Relaxed point defects in HgSr2O3 (R-3m)

Each is one defect in a periodic cell, named by the atoms that it adds and removes. Nearby atoms may have rearranged, and its site needn't be the most stable one. Unless it was free, the lattice is the bulk crystal's, which may come from another functional.

One O vacancy (Hg8O23Sr16, charge +2), relaxed in r2SCAN+rVV10:
47
Lattice="-9.3047 3.2232 0 -1.8609 -9.6697 0 3.7219 -2.1488 9.3412" pbc="T T T"
Hg -3.713 0.073 0.03
Hg -3.842 -6.424 0.079
O -1.71 -9.763 1.88
O -9.299 -3.26 1.934
O -7.34 -6.484 1.982
O -1.887 -3.214 1.971
O -5.582 -3.08 1.963
O -7.525 -0.069 1.954
O -3.694 0.094 2.022
O -3.786 -6.493 2.057
Sr -3.498 -8.704 3.029
Sr -5.569 -5.164 3.068
Sr -5.743 0.978 3.065
Sr -9.243 -5.403 3.184
Sr -1.873 -5.384 3.172
Sr -7.497 -2.16 3.223
Sr -0.019 -2.187 3.201
Sr -3.71 -2.088 3.204
O -9.245 -7.513 4.666
O -1.916 -7.529 4.66
O -7.42 -4.376 4.664
O -3.75 -4.356 4.662
O -0.002 -4.299 4.662
O -5.553 -1.02 4.667
O -1.89 -1.001 4.66
Sr -1.926 -9.642 6.137
Sr 0.019 -6.408 6.124
Sr -5.597 -3.29 6.119
Sr -1.806 -3.212 6.107
Sr 1.868 -3.217 6.152
Sr -3.566 -6.359 6.255
Sr -7.668 -6.341 6.3
Sr -3.734 -0.208 6.261
O -3.825 -8.563 7.346
O -5.613 -5.473 7.304
O -5.524 1.114 7.269
O -0.153 -8.5 7.445
O 1.887 -5.389 7.355
O -1.784 -5.309 7.369
O -3.725 -2.291 7.361
O -0.003 -2.111 7.392
Hg -7.325 -8.622 9.246
Hg -3.725 -8.597 9.334
Hg -5.595 -5.449 9.297
Hg 1.86 -5.375 9.334
Hg -1.813 -5.265 9.336
Hg -3.766 -2.259 9.329

One O vacancy (Hg8O23Sr16, charge +1, atomic moments summing to 0.3 μB), relaxed in r2SCAN+rVV10:
47
Lattice="-9.3047 3.2232 0 -1.8609 -9.6697 0 3.7219 -2.1488 9.3412" pbc="T T T"
Hg -3.786 -6.431 0.044
Hg -3.708 0.041 0.013
O -1.776 -9.722 1.918
O -9.298 -3.245 1.949
O -7.385 -6.47 1.974
O -3.753 -6.469 2.022
O -1.872 -3.225 1.967
O -5.578 -3.141 1.965
O -7.487 -0.046 1.961
O -3.699 0.043 1.996
Sr -3.586 -8.663 3.099
Sr -5.578 -5.246 3.118
Sr -5.678 1.011 3.113
Sr -9.269 -5.388 3.193
Sr -1.861 -5.379 3.189
Sr -7.476 -2.158 3.216
Sr -0.012 -2.174 3.199
Sr -3.71 -2.119 3.207
O -9.289 -7.521 4.66
O -1.882 -7.527 4.662
O -7.435 -4.331 4.665
O -3.733 -4.32 4.661
O 0.001 -4.297 4.663
O -5.576 -1.057 4.664
O -1.866 -1.043 4.663
Sr -1.893 -9.654 6.137
Sr 0.005 -6.425 6.12
Sr -5.592 -3.256 6.122
Sr -1.831 -3.218 6.109
Sr 1.862 -3.218 6.141
Sr -7.585 -6.385 6.222
Sr -3.627 -6.387 6.213
Sr -3.732 -0.131 6.205
O -5.61 -5.424 7.329
O -5.553 1.092 7.304
O -3.784 -8.577 7.35
O -0.082 -8.541 7.408
O 1.868 -5.378 7.355
O -1.818 -5.333 7.366
O -3.727 -2.231 7.362
O -0.006 -2.126 7.376
Hg -3.722 -8.597 9.333
Hg -5.595 -5.414 9.312
Hg 1.861 -5.374 9.332
Hg -1.837 -5.311 9.336
Hg -3.747 -2.214 9.332
Hg -5.521 1.055 9.282

One Sr vacancy (Hg8O24Sr15, charge -2), loosely relaxed in r2SCAN+rVV10:
47
Lattice="-9.3047 3.2232 0 -1.8609 -9.6697 0 3.7219 -2.1488 9.3412" pbc="T T T"
Hg -3.68 -0.066 0.032
Hg -9.292 3.212 0.002
Hg -7.549 -6.387 0.071
Hg -3.662 -6.423 0.064
O -9.286 -3.278 1.931
O -5.63 -3.268 1.944
O -1.792 -3.166 1.9
O -1.825 -9.658 1.975
O -3.745 -6.496 2.041
O -7.457 -6.435 2.045
O -7.456 -0.012 1.97
O -3.613 0.04 2.005
Sr -3.735 -2.166 3.136
Sr -5.591 -5.415 3.242
Sr -1.849 -5.337 3.159
Sr -7.483 -2.157 3.217
Sr -5.54 1.051 3.176
Sr -3.637 -8.626 3.347
Sr -9.352 -5.402 3.343
Sr 0.015 -2.073 3.306
O -2.035 -1.191 4.546
O -1.836 -7.304 4.556
O -3.747 -4.283 4.625
O -0.005 -4.258 4.634
O -5.594 -1.118 4.619
O -7.264 2.054 4.555
O -5.563 -7.553 4.678
O -7.458 -4.297 4.669
Sr -7.503 -6.489 6.142
Sr -3.685 -6.497 6.094
Sr -0.063 -6.472 6.131
Sr -5.595 -3.23 6.094
Sr -1.861 -3.155 6.104
Sr 1.84 -3.155 6.095
Sr -3.663 -0.028 6.115
O -5.575 -5.369 7.316
O -1.909 -5.337 7.338
O 1.857 -5.349 7.289
O -0.02 -2.412 7.437
O -3.766 -2.165 7.366
O -5.592 1.028 7.37
O -3.986 -8.454 7.472
O 0.223 -8.452 7.468
Hg -5.574 -5.398 9.292
Hg -1.901 -5.377 9.307
Hg 1.886 -5.33 9.262
Hg -3.743 -2.16 9.338

One Sr vacancy (Hg8O24Sr15, charge -1, atomic moments summing to 0.8 μB), loosely relaxed in r2SCAN+rVV10:
47
Lattice="-9.3047 3.2232 0 -1.8609 -9.6697 0 3.7219 -2.1488 9.3412" pbc="T T T"
Hg -7.457 -0.005 0
Hg -3.688 -0.049 0.027
Hg -9.3 3.221 0.002
Hg -7.53 -6.409 0.068
Hg -3.675 -6.432 0.06
O -5.625 -3.265 1.946
O -9.294 -3.25 1.94
O -1.818 -3.171 1.908
O -1.826 -9.661 1.981
O -7.449 -6.462 2.046
O -3.735 -6.492 2.04
O -7.443 -0.002 1.977
O -3.632 0.021 2.006
Sr -1.861 -5.313 3.145
Sr -3.764 -2.19 3.145
Sr -5.587 -5.406 3.232
Sr -7.468 -2.153 3.214
Sr -5.515 1.03 3.169
Sr -3.654 -8.616 3.31
Sr -9.321 -5.367 3.274
Sr 0.002 -2.11 3.25
O -1.832 -7.316 4.545
O -2.026 -1.182 4.535
O -7.273 2.063 4.541
O -3.735 -4.291 4.633
O -0.009 -4.267 4.631
O -5.591 -1.099 4.631
O -5.572 -7.549 4.677
O -7.464 -4.301 4.667
Sr -3.697 -6.492 6.124
Sr -5.592 -3.228 6.1
Sr -1.855 -3.177 6.123
Sr 1.831 -3.187 6.117
Sr -3.684 -0.015 6.141
Sr -7.479 -6.455 6.173
Sr -0.04 -6.473 6.155
O -5.571 -5.361 7.325
O 1.861 -5.356 7.3
O -1.9 -5.344 7.339
O -0.011 -2.378 7.431
O -3.762 -2.167 7.368
O -5.606 1.044 7.367
O -3.964 -8.467 7.468
O 0.19 -8.473 7.457
Hg -5.576 -5.388 9.301
Hg -1.896 -5.383 9.31
Hg 1.878 -5.344 9.271

One Hg vacancy (Hg7O24Sr16, charge -2), relaxed in r2SCAN+rVV10:
47
Lattice="-9.3047 3.2232 0 -1.8609 -9.6697 0 3.7219 -2.1488 9.3412" pbc="T T T"
Hg -7.435 -6.464 0.001
Hg -9.302 -3.229 0.001
Hg -5.583 -3.222 0
Hg -1.863 -3.215 0.001
Hg -7.417 0.009 0.009
Hg -3.73 0.02 0.001
O -7.392 -6.482 1.977
O -3.733 -6.398 1.967
O -9.275 -3.189 1.975
O -5.577 -3.231 1.977
O -1.879 -3.246 1.974
O -7.367 -0.005 1.984
O -3.764 -0.004 1.977
O -1.862 -9.656 2.142
Sr -3.675 -8.624 3.113
Sr -9.353 -5.42 3.113
Sr 0.02 -2.075 3.105
Sr -1.855 -5.379 3.212
Sr -7.441 -2.132 3.245
Sr -3.718 -2.135 3.228
Sr -5.601 -5.375 3.253
Sr -5.569 1.084 3.305
O 0 -10.742 4.672
O -5.557 -7.475 4.668
O -1.868 -7.472 4.692
O -3.721 -4.295 4.672
O -0.028 -4.346 4.664
O -7.417 -4.247 4.677
O -5.574 -1.121 4.651
O -1.888 -1.118 4.673
Sr -1.876 -9.678 6.038
Sr -3.726 -6.458 6.112
Sr -0.003 -6.46 6.098
Sr -5.59 -3.216 6.13
Sr -1.841 -3.217 6.091
Sr -7.462 -6.519 6.238
Sr 1.908 -3.173 6.227
Sr -3.767 0.033 6.231
O -5.582 1.062 7.2
O -3.678 -8.588 7.366
O -0.076 -8.588 7.357
O -1.868 -5.362 7.366
O 1.832 -5.403 7.368
O -5.563 -5.348 7.369
O -3.711 -2.195 7.375
O -0.051 -2.11 7.367
Hg -0.027 -8.602 9.332

One Hg vacancy (Hg7O24Sr16, charge -1, atomic moments summing to 0.8 μB), loosely relaxed in r2SCAN+rVV10:
47
Lattice="-9.3047 3.2232 0 -1.8609 -9.6697 0 3.7219 -2.1488 9.3412" pbc="T T T"
Hg -3.739 -6.445 0
Hg -9.301 -3.222 0
Hg -5.583 -3.222 0
Hg -1.864 -3.222 0.001
Hg -7.426 0.001 0.001
Hg -3.729 0.014 0.004
O -7.419 -6.468 1.975
O -3.731 -6.409 1.975
O -9.284 -3.204 1.976
O -5.576 -3.229 1.977
O -1.872 -3.244 1.976
O -7.401 -0.002 1.977
O -3.753 -0.001 1.98
O -1.914 -9.661 2.087
Sr -9.335 -5.401 3.138
Sr 0.012 -2.129 3.143
Sr -3.716 -8.594 3.157
Sr -5.596 -5.37 3.233
Sr -1.858 -5.378 3.213
Sr -7.439 -2.142 3.23
Sr -3.72 -2.14 3.213
Sr -5.581 1.077 3.263
O -0.001 -10.741 4.671
O -5.574 -7.513 4.67
O -1.865 -7.498 4.678
O -7.433 -4.274 4.672
O -3.722 -4.296 4.672
O -0.011 -4.318 4.669
O -5.577 -1.097 4.665
O -1.869 -1.08 4.671
Sr -1.864 -9.671 6.081
Sr -3.723 -6.453 6.128
Sr -0.005 -6.451 6.112
Sr -5.587 -3.216 6.131
Sr -1.846 -3.223 6.11
Sr -7.455 -6.463 6.2
Sr 1.89 -3.191 6.201
Sr -3.727 0.002 6.187
O -5.53 1.067 7.257
O -3.69 -8.591 7.364
O -0.043 -8.59 7.365
O -1.868 -5.365 7.365
O 1.839 -5.388 7.366
O -5.571 -5.35 7.366
O -3.712 -2.185 7.367
O -0.025 -2.125 7.368
Hg -3.714 -8.607 9.339

One interstitial O atom (Hg8O25Sr16, charge -1, atomic moments summing to 0.8 μB), loosely relaxed in r2SCAN+rVV10:
49
Lattice="-9.3047 3.2232 0 -1.8609 -9.6697 0 3.7219 -2.1488 9.3412" pbc="T T T"
Hg -1.868 -9.659 0.04
Hg -3.873 -6.484 0.005
Hg -7.442 -6.432 0.016
Hg -5.58 -3.226 0.008
Hg -7.436 -0.009 0.028
Hg -3.752 -0.007 0.008
O -1.725 -5.473 0.344
O -1.836 -9.65 2.014
O -7.451 -6.471 1.994
O -3.885 -6.513 2.01
O -9.076 -3.338 1.99
O -5.561 -3.222 1.986
O -1.86 -3.049 2.003
O -7.428 -0.001 2.005
O -3.75 -0.001 1.986
Sr -1.833 -5.391 2.92
Sr -3.74 -8.609 3.212
Sr -5.613 -5.362 3.244
Sr -3.731 -2.141 3.239
Sr 0.005 -2.14 3.235
Sr -9.288 -5.387 3.271
Sr -7.414 -2.14 3.263
Sr -5.575 1.086 3.254
O -1.864 -7.533 4.632
O 0.002 -4.288 4.645
O 0.01 -10.739 4.705
O -5.605 -7.534 4.705
O -7.436 -4.291 4.74
O -3.744 -4.284 4.653
O -5.582 -1.065 4.716
O -1.88 -1.066 4.704
Sr -1.89 -9.671 6.146
Sr -3.683 -6.445 6.061
Sr -0.02 -6.44 6.126
Sr -1.881 -3.251 6.083
Sr -7.444 -6.417 6.222
Sr -5.598 -3.23 6.212
Sr 1.842 -3.198 6.156
Sr -3.736 0.009 6.165
O -0.086 -8.595 7.346
O -5.478 -5.421 7.342
O 1.817 -5.318 7.339
O -3.742 -8.569 7.376
O -1.876 -5.364 7.371
O -3.716 -2.151 7.393
O -0.057 -2.155 7.368
O -5.605 1.081 7.405
Hg -5.386 -5.472 9.333
Hg 1.832 -5.239 9.339

One interstitial Sr atom (Hg8O24Sr17, charge +2), relaxed in r2SCAN+rVV10:
49
Lattice="-9.3047 3.2232 0 -1.8609 -9.6697 0 3.7219 -2.1488 9.3412" pbc="T T T"
Hg -7.47 -6.483 0.006
Hg -11.147 -6.426 0.013
Hg -5.55 -3.208 0.019
Hg -7.459 0.002 0.019
Hg -3.744 -0.005 0.007
Hg -4.444 -6.86 0.073
Hg -8.53 -3.648 0.052
Hg -1.834 -2.405 0.063
O -3.648 -6.403 1.907
O -1.847 -3.294 1.911
O -9.381 -3.182 1.877
O -1.849 -9.661 1.989
O -7.434 -6.445 1.983
O -5.562 -3.222 1.994
O -7.444 -0.006 1.994
O -3.694 0.003 1.984
Sr -3.711 -8.58 3.241
Sr -9.307 -5.357 3.216
Sr -5.57 -5.373 3.224
Sr -7.459 -2.153 3.206
Sr 0.002 -2.151 3.227
Sr -3.703 -2.149 3.226
Sr -5.59 1.058 3.213
Sr -1.864 -5.359 3.336
O -5.587 -7.5 4.689
O -1.86 -7.491 4.703
O -7.458 -4.304 4.721
O -3.723 -4.305 4.694
O -0.015 -4.319 4.699
O -5.592 -1.102 4.684
O -1.844 -1.056 4.688
O 1.864 -1.079 4.698
Sr -1.841 -9.661 6.129
Sr -7.454 -6.486 6.104
Sr -3.763 -6.433 6.148
Sr -0.026 -6.434 6.137
Sr 1.864 -3.252 6.12
Sr -5.566 -3.205 6.107
Sr -3.727 -0.007 6.141
Sr -1.872 -3.193 6.174
O -3.728 -8.595 7.373
O -1.889 -5.368 7.385
O -3.754 -2.147 7.385
O 0.01 -2.145 7.374
O -5.606 1.065 7.379
O 0.085 -8.549 7.559
O 1.85 -5.488 7.555
O -5.7 -5.32 7.564
Sr 1.889 -7.549 9.177

One interstitial Hg atom (Hg9O24Sr16, charge +2), loosely relaxed in r2SCAN+rVV10:
49
Lattice="-9.3047 3.2232 0 -1.8609 -9.6697 0 3.7219 -2.1488 9.3412" pbc="T T T"
Hg -7.45 -6.37 0.03
Hg -7.49 -0.026 0.033
Hg -10.925 -6.323 0.165
Hg -4.006 0.131 0.166
O -9.58 -3.517 1.786
O -5.258 -3.429 1.781
O -3.729 -6.547 1.902
O -1.761 -3.297 1.9
O -7.479 -6.378 2.013
O -7.419 -0.226 2.02
O -1.832 -9.758 2.1
O -3.776 -0.017 2.102
Sr -7.432 -2.707 2.346
Sr -1.917 -5.436 3.127
Sr -3.732 -8.624 3.209
Sr -5.495 -5.441 3.184
Sr -3.626 -2.208 3.155
Sr -0.022 -2.186 3.224
Sr -5.599 1.128 3.206
Sr -9.365 -5.427 3.306
O -7.435 -4.128 4.468
O -5.583 -7.514 4.641
O -3.724 -4.267 4.643
O -0.158 -4.332 4.639
O -1.854 -7.502 4.67
O -1.865 -1.076 4.666
Hg -7.447 -1.03 4.684
O -5.427 -1.022 4.667
O 1.856 -1.25 4.863
Sr -7.368 -6.356 6.005
Sr -1.95 -9.578 6.116
Sr 0.022 -6.477 6.111
Sr -3.711 -6.385 6.098
Sr -5.573 -3.165 6.087
Sr -1.949 -3.145 6.15
Sr -3.67 0.09 6.186
Sr 1.85 -2.588 7.02
O -5.604 -5.253 7.224
O -1.805 -5.334 7.215
O 0.035 -8.658 7.291
O 1.833 -5.085 7.286
O -3.709 -8.465 7.402
O -3.823 -2.055 7.401
O -7.137 -8.262 7.539
O -0.354 -1.902 7.539
Hg -5.789 -5.46 9.16
Hg -1.607 -5.472 9.154
Hg 0.008 -8.655 9.274
Hg 1.902 -5.31 9.271

One interstitial Hg atom (Hg9O24Sr16, charge +1, atomic moments summing to 0.7 μB), loosely relaxed in r2SCAN+rVV10:
49
Lattice="-9.3047 3.2232 0 -1.8609 -9.6697 0 3.7219 -2.1488 9.3412" pbc="T T T"
Hg -7.448 -6.382 0.031
Hg -7.492 -0.008 0.007
Hg -10.957 -6.37 0.172
Hg -3.971 0.077 0.164
O -9.573 -3.531 1.783
O -5.289 -3.421 1.801
O -3.749 -6.561 1.905
O -7.473 -6.394 2.012
O -1.763 -3.349 1.992
O -7.409 -0.21 1.994
O -1.826 -9.757 2.125
O -3.789 -0.02 2.12
Sr -7.45 -2.676 2.357
Sr -1.916 -5.459 3.121
Sr -3.745 -8.641 3.21
Sr -5.506 -5.438 3.184
Sr -3.613 -2.219 3.151
Sr -0.014 -2.217 3.198
Sr -5.606 1.108 3.21
Sr -9.352 -5.434 3.302
O -7.43 -4.142 4.467
O -5.583 -7.502 4.646
O -0.166 -4.355 4.613
O -3.733 -4.294 4.645
O -5.406 -1.038 4.636
O -1.857 -7.53 4.675
O -1.848 -1.075 4.677
Hg -7.439 -1.047 4.721
O 1.86 -1.207 4.853
Sr -7.377 -6.377 6.016
Sr -1.946 -9.588 6.128
Sr 0.025 -6.47 6.122
Sr -3.695 -6.394 6.098
Sr -5.564 -3.164 6.104
Sr -1.946 -3.16 6.137
Sr -3.67 0.084 6.166
Sr 1.849 -2.599 7.042
O 1.853 -5.056 7.131
O -5.599 -5.268 7.221
O -1.804 -5.337 7.227
O 0.038 -8.655 7.298
O -3.711 -8.473 7.401
O -3.802 -2.058 7.374
O -7.121 -8.267 7.541
O -0.372 -1.903 7.528
Hg -5.795 -5.481 9.157
Hg -1.582 -5.453 9.17
Hg 0.005 -8.657 9.278
Hg 1.83 -4.927 9.315

O in place of one Sr atom (Hg8O25Sr15, charge -2), loosely relaxed in r2SCAN+rVV10:
48
Lattice="-9.3047 3.2232 0 -1.8609 -9.6697 0 3.7219 -2.1488 9.3412" pbc="T T T"
Hg -11.108 -6.445 0.027
Hg -7.422 0.022 0.019
Hg -3.658 -6.421 0.093
Hg -3.609 -0.103 0.116
Hg -7.556 -6.32 0.163
O -5.689 -3.3 1.922
O -1.778 -3.115 1.911
O -1.793 -9.637 2.006
O -9.28 -3.276 1.953
O -7.427 0.008 1.995
O -3.717 -6.471 2.072
O -7.448 -6.434 2.127
O -3.572 0.057 2.079
Sr -3.833 -2.221 3.053
Sr -1.818 -5.28 3.164
Sr -7.487 -2.152 3.235
Sr -5.49 1.053 3.223
Sr -5.586 -5.411 3.268
Sr 0.065 -2.045 3.34
Sr -3.586 -8.591 3.379
Sr -9.334 -5.386 3.416
O -2.215 -1.288 4.403
O -1.791 -7.217 4.578
O -3.731 -4.258 4.618
O -5.573 -1.126 4.616
O -7.186 2.059 4.594
O -5.504 -7.526 4.713
O -7.42 -4.27 4.705
O 0.029 -4.223 4.651
O -1.127 -0.677 5.219
Sr -3.638 -6.452 6.124
Sr -5.528 -3.194 6.116
Sr -1.775 -3.108 6.131
Sr 1.896 -3.142 6.116
Sr -7.466 -6.465 6.187
Sr -0.019 -6.449 6.171
Sr -3.582 0.03 6.156
O -5.543 -5.317 7.338
O -1.873 -5.283 7.327
O 1.923 -5.35 7.302
O -3.687 -2.118 7.383
O -5.532 1.032 7.392
O 0.213 -8.456 7.492
O 0.067 -2.568 7.541
O -4.046 -8.311 7.576
Hg -5.547 -5.377 9.314
Hg -1.921 -5.369 9.289
Hg 1.938 -5.309 9.273

O in place of one Sr atom (Hg8O25Sr15, charge -4), loosely relaxed in r2SCAN+rVV10:
48
Lattice="-9.3047 3.2232 0 -1.8609 -9.6697 0 3.7219 -2.1488 9.3412" pbc="T T T"
Hg -5.708 -3.293 0.041
Hg -3.66 -0.117 0.027
Hg -3.605 -6.382 0.115
Hg -7.477 -0.013 0.076
Hg -7.609 -6.383 0.155
O -1.796 -9.632 1.886
O -1.81 -3.035 1.916
O -5.805 -3.355 2.005
O -9.363 -3.252 1.954
O -7.473 -0.021 2.045
O -3.572 -0.029 1.995
O -7.505 -6.478 2.119
O -3.754 -6.412 2.084
Sr -3.864 -2.238 3.098
Sr -1.853 -5.189 3.155
Sr -5.482 0.983 3.174
Sr -3.604 -8.629 3.342
Sr -5.653 -5.457 3.316
Sr -7.575 -2.165 3.289
Sr -0.031 -1.921 3.485
Sr -0.168 -8.647 3.559
O -1.988 -9.601 4.565
O -3.834 -4.347 4.639
O -2.387 -1.494 4.637
O -5.662 -1.17 4.602
O -5.489 -7.57 4.701
O -1.711 -6.862 4.67
O 0.027 -4.204 4.702
O -6.938 1.961 4.651
O -7.42 -4.272 4.77
Sr -3.612 -6.555 6.092
Sr -5.545 -3.218 6.103
Sr -1.89 -3.247 6.127
Sr 1.864 -3.12 6.082
Sr -3.599 -0.064 6.102
Sr -7.406 -6.498 6.17
Sr 0.013 -6.411 6.207
O -5.474 -5.343 7.348
O 1.964 -5.296 7.325
O -5.53 0.996 7.288
O -1.887 -5.391 7.427
O -0.033 -2.452 7.437
O -3.743 -2.171 7.444
O 0.352 -8.427 7.525
O -4.045 -8.428 7.557
Hg -5.559 -5.392 9.322
Hg 1.946 -5.236 9.292
Hg -5.506 1.051 9.267

O in place of one Sr atom (Hg8O25Sr15, charge -1, atomic moments summing to 0.9 μB), loosely relaxed in r2SCAN+rVV10:
48
Lattice="-9.3047 3.2232 0 -1.8609 -9.6697 0 3.7219 -2.1488 9.3412" pbc="T T T"
Hg -1.844 -9.65 0.044
Hg -7.53 -6.371 0.129
Hg -3.676 -6.412 0.078
Hg -3.623 -0.078 0.12
O -1.792 -3.096 1.931
O -1.818 -9.648 2.021
O -5.648 -3.28 1.958
O -9.274 -3.247 1.959
O -7.354 -0.037 1.967
O -7.445 -6.442 2.102
O -3.737 -6.441 2.061
O -3.574 0.042 2.094
Sr -3.82 -2.209 3.093
Sr -1.833 -5.278 3.152
Sr 0.142 -2.127 3.201
Sr -5.474 1.054 3.214
Sr -3.589 -8.525 3.337
Sr -5.594 -5.396 3.278
Sr -7.464 -2.171 3.252
Sr -9.342 -5.366 3.357
O -2.084 -1.222 4.464
O -1.801 -7.219 4.552
O -3.707 -4.23 4.638
O 0.029 -4.214 4.638
O -5.537 -1.09 4.648
O -7.252 2.052 4.562
O -5.535 -7.539 4.721
O -7.436 -4.288 4.704
O -1.027 -0.688 5.231
Sr -3.638 -6.485 6.142
Sr -5.548 -3.206 6.123
Sr -0.025 -6.467 6.168
Sr -7.477 -6.434 6.206
Sr -1.781 -3.188 6.163
Sr 1.838 -3.144 6.151
Sr -3.71 0.061 6.212
O -5.542 -5.344 7.339
O 1.899 -5.343 7.315
O -1.871 -5.319 7.352
O -3.688 -2.118 7.352
O -5.594 1.071 7.407
O 0.184 -8.471 7.475
O -3.977 -8.418 7.526
O 0.021 -2.452 7.536
Hg -5.543 -5.388 9.318
Hg -1.903 -5.381 9.322
Hg 1.907 -5.294 9.287
Hg -3.653 -2.139 9.329

O in place of one Sr atom (Hg8O25Sr15, charge -3, atomic moments summing to 0.9 μB), loosely relaxed in r2SCAN+rVV10:
48
Lattice="-9.3047 3.2232 0 -1.8609 -9.6697 0 3.7219 -2.1488 9.3412" pbc="T T T"
Hg -3.599 -6.324 0.041
Hg -5.691 -3.328 0
Hg -3.728 -0.175 0.015
Hg -7.484 0.019 0.069
Hg -7.639 -6.347 0.268
O -1.816 -9.622 1.935
O -9.332 -3.287 1.919
O -1.766 -2.993 1.945
O -3.751 -6.297 2.011
O -5.75 -3.299 1.968
O -7.539 0.036 2.041
O -3.726 -0.006 1.983
O -7.545 -6.431 2.23
Sr -3.735 -8.521 3.072
Sr -1.807 -5.18 3.134
Sr -3.833 -2.227 3.126
Sr -7.546 -2.145 3.242
Sr -5.578 1.012 3.234
Sr -5.639 -5.395 3.312
Sr -0.181 -8.635 3.549
Sr -0.047 -1.875 3.561
O -5.534 -7.578 4.626
O -1.63 -6.989 4.572
O -3.769 -4.354 4.625
O -2.208 -1.517 4.606
O -5.621 -1.166 4.612
O -7.426 -4.274 4.736
O 0.054 -4.206 4.688
O -7.165 2.03 4.679
O -2.578 -9.297 4.955
Sr -3.55 -6.721 6.036
Sr -1.893 -3.34 6.141
Sr -5.497 -3.248 6.116
Sr 1.928 -3.183 6.126
Sr -3.408 -0.059 6.091
Sr -7.371 -6.52 6.164
Sr 0.073 -6.41 6.189
O -5.428 -5.402 7.3
O -5.456 0.975 7.332
O -1.884 -5.503 7.382
O 2.01 -5.358 7.355
O -0.005 -2.589 7.434
O -3.687 -2.168 7.435
O 0.352 -8.461 7.452
O -4.048 -8.411 7.675
Hg -5.513 -5.433 9.278
Hg 1.997 -5.253 9.322
Hg -5.473 1.036 9.304

O in place of one Sr atom (Hg8O25Sr15, charge +1, atomic moments summing to 0.9 μB), loosely relaxed in r2SCAN+rVV10:
48
Lattice="-9.3047 3.2232 0 -1.8609 -9.6697 0 3.7219 -2.1488 9.3412" pbc="T T T"
Hg -3.733 -6.448 0.054
Hg -7.608 -6.421 0.168
Hg -3.617 -0.165 0.156
O -1.829 -9.669 1.928
O -5.678 -3.329 1.938
O -9.321 -3.174 1.924
O -1.954 -3.18 1.869
O -7.25 -0.078 1.896
O -3.777 -6.481 2.035
O -3.514 -0.067 2.144
O -7.523 -6.528 2.155
Sr 0.063 -2.291 2.834
Sr -1.9 -5.299 3.125
Sr -3.893 -2.282 3.083
Sr -5.402 0.96 3.146
Sr -9.354 -5.266 3.173
Sr -7.474 -2.184 3.218
Sr -3.601 -8.541 3.256
Sr -5.627 -5.435 3.253
O -1.844 -7.305 4.54
O -0.011 -4.199 4.537
O -3.696 -4.223 4.629
O -5.557 -1.059 4.643
O -5.589 -7.591 4.696
O -7.497 -4.328 4.66
O 1.315 -0.961 4.712
O -1.055 -0.97 4.777
O -1.734 -10.027 5.272
Sr -5.558 -3.208 6.112
Sr -3.716 -6.49 6.175
Sr -0.046 -6.516 6.168
Sr -7.461 -6.366 6.225
Sr -1.791 -3.251 6.162
Sr 1.748 -3.23 6.152
Sr -3.778 0.083 6.266
O -1.889 -5.366 7.332
O 1.852 -5.381 7.259
O -5.578 -5.327 7.314
O -3.68 -2.129 7.281
O -5.71 1.102 7.308
O 0.127 -8.508 7.452
O -4.055 -8.399 7.574
O -0.028 -2.521 7.57
Hg 1.796 -5.364 9.224
Hg 1.799 -11.776 9.289
Hg -1.92 -5.425 9.301
Hg -5.587 -5.334 9.288
Hg -3.571 -2.169 9.253

O in place of one Hg atom (Hg7O25Sr16, charge -2), loosely relaxed in r2SCAN+rVV10:
48
Lattice="-9.3047 3.2232 0 -1.8609 -9.6697 0 3.7219 -2.1488 9.3412" pbc="T T T"
Hg -7.47 -6.455 0.012
Hg -7.438 0.031 0.004
O -8.293 2.647 1.372
O -2.059 -9.559 1.934
O -3.721 -6.408 1.95
O -9.303 -3.216 1.941
O -5.558 -3.233 1.942
O -1.88 -3.231 1.933
O -7.297 -6.466 1.984
O -7.344 -0.111 1.975
O -3.771 0.02 1.973
Sr -9.345 -5.45 3.038
Sr 0.039 -2.081 3.03
Sr -3.752 -8.576 3.173
Sr -5.575 -5.357 3.237
Sr -1.861 -5.368 3.182
Sr -7.446 -2.172 3.214
Sr -3.724 -2.116 3.201
Sr -5.618 1.095 3.259
O -0.084 -10.698 4.613
O -5.544 -7.481 4.632
O -7.446 -4.273 4.637
O -0.049 -4.32 4.61
O -5.59 -1.127 4.623
O -1.882 -1.077 4.628
O -1.907 -7.489 4.656
O -3.72 -4.271 4.661
Sr -0.028 -6.449 6.048
Sr -1.911 -9.66 6.056
Sr -3.744 -6.441 6.113
Sr -5.607 -3.194 6.113
Sr -1.867 -3.185 6.068
Sr -7.502 -6.485 6.186
Sr 1.856 -3.165 6.173
Sr -3.814 0.056 6.238
O -5.653 1.098 7.11
O -0.095 -8.555 7.34
O 1.797 -5.389 7.325
O -5.601 -5.334 7.334
O -1.875 -5.339 7.329
O -3.733 -8.56 7.37
O -3.745 -2.163 7.36
O -0.076 -2.102 7.36
Hg -0.039 -8.595 9.316
Hg -5.609 -5.385 9.307
Hg -1.858 -5.358 9.307
Hg 1.841 -5.355 9.298
Hg -0.028 -2.109 9.337
